Relaxed structures: W(110) on MoN(10−11) (δ-MoN structure)

The metal film is strained to fit the substrate, and the learned potential PET-MAD placed it. DFT then relaxed the substrate's upper half and the film's two nearest planes, with the rest of the film rigid.

The substrate's slab alone (24 Mo and 24 N atoms), relaxed in r2SCAN+rVV10:
48
Lattice="-2.0401 5.3475 0 -8.0282 0 0 0 0 29.5526" pbc="T T F"
N -4.025 1.526 5.521
N -5.031 4.206 5.5
Mo -1.941 2.321 5.948
N -6.966 0.403 6.04
Mo -5.856 2.369 5.959
N -7.997 3.076 6.035
Mo -6.871 5.025 5.96
Mo -2.977 4.99 5.964
N -1.997 0.79 7.403
N -3.001 3.429 7.401
Mo -8.029 1.51 7.502
Mo -9.062 4.221 7.509
Mo -4.049 1.525 7.6
Mo -5.073 4.184 7.583
N -6.006 2.297 8.037
N -7.023 4.98 8.037
N -8.805 2.761 9.15
N -7.881 0.061 9.165
Mo -5.819 0.829 9.644
Mo -1.848 0.952 9.602
Mo -2.784 3.406 9.602
Mo -6.798 3.532 9.653
N -4.776 4.303 9.768
N -3.882 1.582 9.885
N -6.929 1.957 11.126
N -7.9 4.63 11.141
Mo -8.968 2.772 11.315
Mo -4.938 2.786 11.309
Mo -9.955 5.331 11.299
Mo -5.888 5.325 11.315
N -1.847 0.836 11.769
N -2.918 3.477 11.776
N -4.698 1.27 12.885
N -5.755 3.931 12.939
Mo -6.659 2.006 13.349
Mo -3.722 4.715 13.425
Mo -7.713 4.766 13.352
N -7.728 0.107 13.52
Mo -2.689 2.039 13.451
N -8.733 2.809 13.529
N -2.732 0.486 14.896
N -3.754 3.17 14.902
Mo -4.885 1.211 14.986
Mo -0.746 1.26 14.971
Mo -5.896 3.878 14.985
Mo -1.764 3.915 14.981
N -6.72 2.03 15.432
N -7.735 4.715 15.437

The substrate's slab alone (24 Mo and 24 N atoms), relaxed in r2SCAN+rVV10:
48
Lattice="-2.0401 5.3475 0 -8.0282 0 0 0 0 29.5526" pbc="T T F"
N -4.025 1.526 5.521
N -5.031 4.206 5.5
Mo -1.941 2.321 5.948
N -6.966 0.403 6.04
Mo -5.856 2.369 5.959
N -7.997 3.076 6.035
Mo -6.871 5.025 5.96
Mo -2.977 4.99 5.964
N -1.997 0.79 7.403
N -3.001 3.429 7.401
Mo -8.029 1.51 7.502
Mo -9.062 4.221 7.509
Mo -4.049 1.525 7.6
Mo -5.073 4.184 7.583
N -6.006 2.297 8.037
N -7.023 4.98 8.037
N -8.805 2.761 9.15
N -7.881 0.061 9.165
Mo -5.819 0.829 9.644
Mo -1.848 0.952 9.602
Mo -2.784 3.406 9.602
Mo -6.798 3.532 9.653
N -4.776 4.303 9.768
N -3.882 1.582 9.885
N -6.887 1.973 11.138
N -7.95 4.608 11.131
Mo -7.958 0.089 11.299
Mo -8.922 2.645 11.314
Mo -4.926 2.796 11.313
Mo -5.91 5.323 11.308
N -1.906 0.805 11.78
N -2.861 3.491 11.769
N -4.702 1.265 12.884
N -5.749 3.928 12.941
Mo -6.658 2.008 13.353
Mo -3.714 4.697 13.428
Mo -7.707 4.752 13.35
N -7.729 0.119 13.52
Mo -2.689 2.034 13.453
N -8.724 2.78 13.526
N -2.733 0.476 14.902
N -3.756 3.161 14.898
Mo -4.88 1.191 14.986
Mo -0.749 1.246 14.98
Mo -5.898 3.873 14.987
Mo -1.762 3.908 14.967
N -6.713 2.022 15.435
N -7.741 4.702 15.432

The strained film alone (24 W atoms), relaxed in r2SCAN+rVV10:
24
Lattice="-2.0401 5.3475 0 -8.0282 0 0 0 0 29.5526" pbc="T T F"
W -2.558 0.591 17.465
W -5.574 1.482 17.465
W -8.591 2.374 17.465
W -3.578 3.265 17.465
W -6.595 4.156 17.465
W -9.611 5.047 17.465
W -1.054 0.151 19.606
W -4.07 1.042 19.606
W -7.086 1.934 19.606
W -2.074 2.825 19.606
W -5.09 3.716 19.606
W -8.106 4.607 19.606
W -2.564 0.597 21.832
W -5.58 1.488 21.832
W -8.596 2.379 21.832
W -3.584 3.271 21.832
W -6.6 4.162 21.832
W -9.616 5.053 21.832
W -1.056 0.151 24.067
W -4.072 1.043 24.067
W -7.088 1.934 24.067
W -2.076 2.825 24.067
W -5.092 3.716 24.067
W -8.108 4.608 24.067
